Relaxed structures from a DFT study of interstitial H in amorphous Ga-Zn oxide (Ga:Zn = 5:1)

They can include metastable forms and reference structures, such as a clean host or a free molecule. Learned potentials proposed many of the starting structures, and made any amorphous part.

A periodic cell (Ga60HO102Zn12, charge -1), relaxed in HSE06:
175
Lattice="12.8269 0 0 0 12.8269 0 0 0 12.8269" pbc="T T T"
O 5.407 6.051 0.116
O 2.456 8.694 0.232
Ga 5.058 12.755 0.237
Ga 1.521 4.063 0.304
O 8.123 5.171 0.307
Ga 8.48 9.174 0.539
O 10.313 8.799 0.643
O 6.702 2.782 0.716
Ga 6.348 4.594 0.708
Ga 3.849 9.797 0.783
Ga 1.251 11.688 0.841
O 0.002 10.283 0.906
O 11.227 0.976 0.985
O 12.518 4.861 0.983
O 12.8 7.6 1.074
O 3.774 0.725 1.342
Ga 5.787 7.596 1.315
Ga 11 10.426 1.326
Ga 0.198 1.737 1.351
Ga 3.587 2.502 1.44
O 2.213 5.521 1.379
O 6.345 12.497 1.509
Ga 1.21 8.975 1.584
O 7.454 8.268 1.842
O 2.442 10.701 1.805
O 9.208 10.733 1.829
O 1.825 2.898 1.93
Zn 7.144 1.36 2.017
Ga 8.735 4.806 2.006
Ga 0.635 6.235 2.083
O 0.885 0.15 2.177
O 4.603 3.853 2.319
O 4.94 9.512 2.263
Ga 11.399 4.371 2.403
O 6.983 4.983 2.545
Ga 3.595 5.476 2.541
O 10.123 5.91 2.474
Ga 10.494 1.625 2.565
O 9.687 3.364 2.635
O 4.769 6.832 2.649
O 12.131 2.696 2.684
Zn 5.665 11.269 2.846
O 8.845 0.763 3.029
O 1.57 7.758 3.033
O 11.667 10.699 3.166
Ga 8.78 11.745 3.285
Zn 2.834 0.02 3.46
O 12.479 5.525 3.552
Ga 7.727 8.919 3.579
Ga 12.658 12.187 3.557
O 6.846 2.344 3.712
Ga 5.983 3.932 3.688
Zn 4.652 8.417 3.821
O 7.297 10.734 3.799
O 11.43 0.64 3.934
Zn 1.827 3.362 3.912
Ga 10.59 6.856 3.992
O 9.432 8.401 4.048
O 4.353 11.854 4.117
O 2.953 5.075 4.246
O 2.97 1.832 4.34
O 11.886 8.156 4.252
Ga 10.762 9.709 4.535
Ga 8.341 1.87 4.743
Ga 0.786 7.697 4.699
O 6.45 8.207 4.663
O 1.21 12.124 4.745
O 9.628 11.198 4.83
O 0.308 3.315 5.092
Ga 11.906 1.962 5.165
O 10.103 2.467 5.333
O 5.583 4.772 5.305
O 3.668 7.719 5.284
O 10.602 5.74 5.505
Ga 4.007 5.889 5.539
Ga 12.357 4.945 5.639
O 7.967 0.338 5.668
O 1.342 9.097 5.83
Ga 4.871 11.858 5.845
O 0.711 6.363 5.995
Ga 3.466 1.77 6.073
Ga 8.215 11.297 6.109
O 7.721 2.994 6.249
O 4.969 0.808 6.382
Ga 7.011 8.041 6.396
O 11.199 9.736 6.391
O 12.183 0.712 6.54
Ga 3.126 9.03 6.492
Ga 0.944 12.606 6.483
O 7.699 6.354 6.641
O 8.311 9.356 6.623
Ga 7.043 4.642 6.719
O 6.423 11.255 6.686
O 3.938 10.589 6.806
Zn 6.781 1.261 6.932
Ga 9.881 3.163 7.041
Ga 0.072 9.668 7.027
O 2.259 0.811 7.14
Zn 10.542 0.143 7.228
O 11.725 3.809 7.151
Ga 9.802 6.246 7.221
O 3.223 3.093 7.348
O 4.064 5.966 7.39
Ga 9.889 8.662 7.352
O 5.655 8.51 7.585
O 9.244 11.708 7.647
O 0.8 11.221 7.695
Zn 1.28 7.061 7.768
O 9.089 4.582 7.871
O 2.842 8.185 8.105
O 9.816 1.691 8.179
Ga 4.188 4.345 8.2
Ga 5.749 10.346 8.164
O 6.064 4.259 8.297
O 12.738 8.514 8.429
O 11.293 6.023 8.466
H 11.755 6.858 8.595
Ga 2.262 1.855 8.711
Ga 4.496 7.548 8.686
O 6.928 0.968 8.797
Ga 12.434 4.365 8.797
O 1.078 5.524 8.828
O 10.054 9.398 9.168
Ga 8.844 10.831 9.194
O 7.209 10.091 9.343
O 4.778 11.507 9.305
Ga 8.618 1.075 9.428
O 0.872 2.918 9.416
Ga 1.119 11.529 9.546
O 1.274 0.493 9.716
Zn 5.318 0.484 9.699
O 3.805 1.744 9.799
Zn 9.491 4.085 9.831
Ga 11.776 9.293 9.808
O 3.527 4.423 9.932
Ga 6.504 4.982 9.966
O 5.421 6.483 9.982
O 12.205 11.084 10.063
O 4.802 8.895 10.206
O 11.364 3.974 10.259
O 8.21 5.471 10.32
O 8.995 12.285 10.339
Ga 2.032 5.444 10.359
O 2.164 10.295 10.391
Ga 3.971 10.513 10.59
O 8.586 2.46 10.671
Ga 0.299 1.762 10.775
O 2.841 7.017 10.88
O 11.402 1.034 11.017
Ga 4.201 3.051 11.02
Zn 6.776 9.211 11.025
O 5.979 3.641 11.155
O 12.488 8.408 11.216
Zn 1.638 8.551 11.299
Ga 4.581 7.202 11.528
O 5.763 0.893 11.643
O 0.841 4.98 11.638
Ga 11.871 12.131 11.571
Ga 7.169 2.138 11.87
Ga 8.767 6.311 11.851
O 8.029 7.96 11.945
Ga 11.705 4.647 11.999
O 10.64 6.269 11.969
Ga 8.78 11.968 12.217
O 0.732 12.489 12.166
O 7.708 10.515 12.323
Ga 10.276 1.81 12.353
O 4.264 11.184 12.35
O 0.587 2.453 12.492
O 10.544 11.385 12.522
O 3.337 3.339 12.604
Ga 11.527 7.728 12.634
O 8.616 0.912 12.723
O 5.165 8.553 12.683
O 10.457 3.533 12.771
